Relaxed crystal structures

Ca3PtI4 (P-3m1), relaxed in r2SCAN+rVV10:
{"group": "P-3m1", "cell": {"a": 4.337, "c": 17.426}, "sites": [["Pt", "1a", 0, 0, 0], ["Ca", "2d", "1/3", "2/3", 0.0919], ["I", "2d", "2/3", "1/3", 0.1961], ["I", "2d", "1/3", "2/3", 0.3949], ["Ca", "1b", 0, 0, 0.5]]}

Ba3PtI4 (P63/m), relaxed in r2SCAN+rVV10:
{"group": "P6_3/m", "cell": {"a": 10.218, "c": 6.899}, "sites": [["Pt", "2b", 0, 0, 0], ["Ba", "6h", 0.2924, 0.0585, 0.25], ["I", "6h", 0.3305, 0.4198, 0.25], ["I", "2d", "2/3", "1/3", 0.25]]}

Ra3PtI4 (P63/m), relaxed in r2SCAN+rVV10:
{"group": "P6_3/m", "cell": {"a": 10.42, "c": 7.074}, "sites": [["Pt", "2b", 0, 0, 0], ["Ra", "6h", 0.2926, 0.0564, 0.25], ["I", "6h", 0.3343, 0.4224, 0.25], ["I", "2d", "2/3", "1/3", 0.25]]}

Sr3PtI4 (P63/m), relaxed in r2SCAN+rVV10:
{"group": "P6_3/m", "cell": {"a": 9.931, "c": 6.591}, "sites": [["Sr", "6h", 0.0654, 0.2899, 0.25], ["Pt", "2b", 0, 0, 0], ["I", "2c", "1/3", "2/3", 0.25], ["I", "6h", 0.4134, 0.3189, 0.25]]}

In2ZrI6 (P21/c), relaxed in r2SCAN+rVV10:
{"group": "P2_1/n", "cell": {"a": 7.652, "b": 8.337, "c": 11.002, "beta": 91.91}, "sites": [["Zr", "2a", 0, 0, 0], ["In", "4e", 0.9675, 0.6012, 0.2644], ["I", "4e", 0.1087, 0.9825, 0.2511], ["I", "4e", 0.3091, 0.183, 0.9515], ["I", "4e", 0.1764, 0.705, 0.9512]]}

TlInI2 (Pmma), relaxed in r2SCAN+rVV10:
{"group": "Pmma", "cell": {"a": 4.903, "b": 4.744, "c": 12.784}, "sites": [["In", "2e", 0.25, 0, 0.3998], ["I", "2e", 0.25, 0, 0.1455], ["Tl", "2f", 0.25, 0.5, 0.8968], ["I", "2f", 0.25, 0.5, 0.6415]]}
